Relaxed structures: P-3m1 SnSe2(0001) on I4/mcm TlInSe2(110)

3 cells of SnSe2(0001) on 1 of TlInSe2(110), with [01-10] along [1-1-1]; the film is strained by +3.4% and −0.8% in the plane and −1.0% along its normal. The learned potential PET-MAD placed the film on the substrate, for up to three pairs of terminations. DFT then relaxed up to 6 Å on each side of the interface, with the rest of the substrate held and the rest of the film rigid, and the same atoms of each slab alone.

The interface (8 In, 40 Se, 12 Sn and 8 Tl atoms), relaxed in r2SCAN+rVV10:
68
Lattice="6.6595 0 0 -3.1199 5.8835 0 0 0 60.48" pbc="T T F"
Tl 2.641 4.356 6.966
Se 4.222 1.463 7.478
In 3.251 0.064 9.447
In -1.492 2.87 9.451
Se 1.039 3.466 9.49
Se -2.399 5.348 9.474
Se 4.211 1.464 11.448
Tl 0.885 1.471 12.343
Tl 2.655 4.413 12.343
Se -0.675 4.413 13.215
In 3.33 0 15.197
Se 5.913 0.449 15.197
Se 2.517 2.492 15.197
In -1.56 2.942 15.197
Se -0.675 4.413 17.178
Tl 0.885 1.471 18.05
Tl 2.655 4.413 18.05
Se 4.215 1.471 18.921
In 3.33 0 20.903
In -1.56 2.942 20.903
Se 1.023 3.391 20.903
Se -2.373 5.434 20.903
Se 4.215 1.471 22.884
Tl 0.885 1.471 23.756
Tl 2.655 4.413 23.756
Se -0.662 4.416 24.589
Se 5.941 0.51 26.609
Se 2.51 2.426 26.552
In 5.055 2.991 26.587
In 0.279 5.821 26.609
Se -0.701 4.412 28.564
Tl 0.938 1.648 29.184
Se 5.383 1.796 31.981
Se 2.138 3.759 31.977
Se -1.118 5.72 32.004
Sn 3.168 1.8 33.563
Sn -0.08 3.756 33.554
Sn 3.313 5.723 33.555
Se 0.942 1.799 35.113
Se 4.35 3.755 35.107
Se 1.096 5.713 35.11
Se 5.395 1.799 38.126
Se 2.135 3.76 38.126
Se -1.125 5.721 38.126
Sn 3.178 1.807 39.685
Sn -0.082 3.768 39.685
Sn 3.317 5.729 39.685
Se 0.96 1.809 41.244
Se 4.359 3.77 41.244
Se 1.099 5.732 41.244
Se 5.395 1.799 44.285
Se 2.135 3.76 44.285
Se -1.125 5.721 44.285
Sn 3.178 1.807 45.844
Sn -0.082 3.768 45.844
Sn 3.317 5.729 45.844
Se 0.96 1.809 47.403
Se 4.359 3.77 47.403
Se 1.099 5.732 47.403
Se 5.402 1.817 50.402
Se 2.143 3.779 50.402
Se -1.117 5.74 50.402
Sn 3.189 1.829 51.961
Sn -0.071 3.79 51.961
Sn 3.329 5.751 51.961
Se 0.972 1.836 53.513
Se 4.371 3.797 53.513
Se 1.111 5.758 53.513

The strained slab of P-3m1 SnSe2(0001) alone (24 Se and 12 Sn atoms), relaxed in r2SCAN+rVV10:
36
Lattice="6.6595 0 0 -3.1199 5.8835 0 0 0 34.56" pbc="T T F"
Se 5.394 1.782 6.533
Se 2.134 3.744 6.533
Se -1.126 5.705 6.533
Sn 3.179 1.788 8.084
Sn -0.081 3.75 8.084
Sn 3.319 5.711 8.084
Se 0.963 1.797 9.641
Se 4.363 3.758 9.641
Se 1.103 5.719 9.641
Se 5.4 1.797 12.64
Se 2.14 3.758 12.64
Se -1.12 5.719 12.64
Sn 3.183 1.805 14.199
Sn -0.077 3.766 14.199
Sn 3.323 5.727 14.199
Se 0.965 1.807 15.758
Se 4.364 3.768 15.758
Se 1.105 5.73 15.758
Se 5.4 1.797 18.799
Se 2.14 3.758 18.799
Se -1.12 5.719 18.799
Sn 3.183 1.805 20.358
Sn -0.077 3.766 20.358
Sn 3.323 5.727 20.358
Se 0.965 1.807 21.917
Se 4.364 3.768 21.917
Se 1.105 5.73 21.917
Se 5.408 1.816 24.917
Se 2.148 3.777 24.917
Se -1.112 5.738 24.917
Sn 3.194 1.827 26.475
Sn -0.066 3.788 26.475
Sn 3.334 5.749 26.475
Se 0.977 1.834 28.027
Se 4.376 3.795 28.027
Se 1.117 5.756 28.027
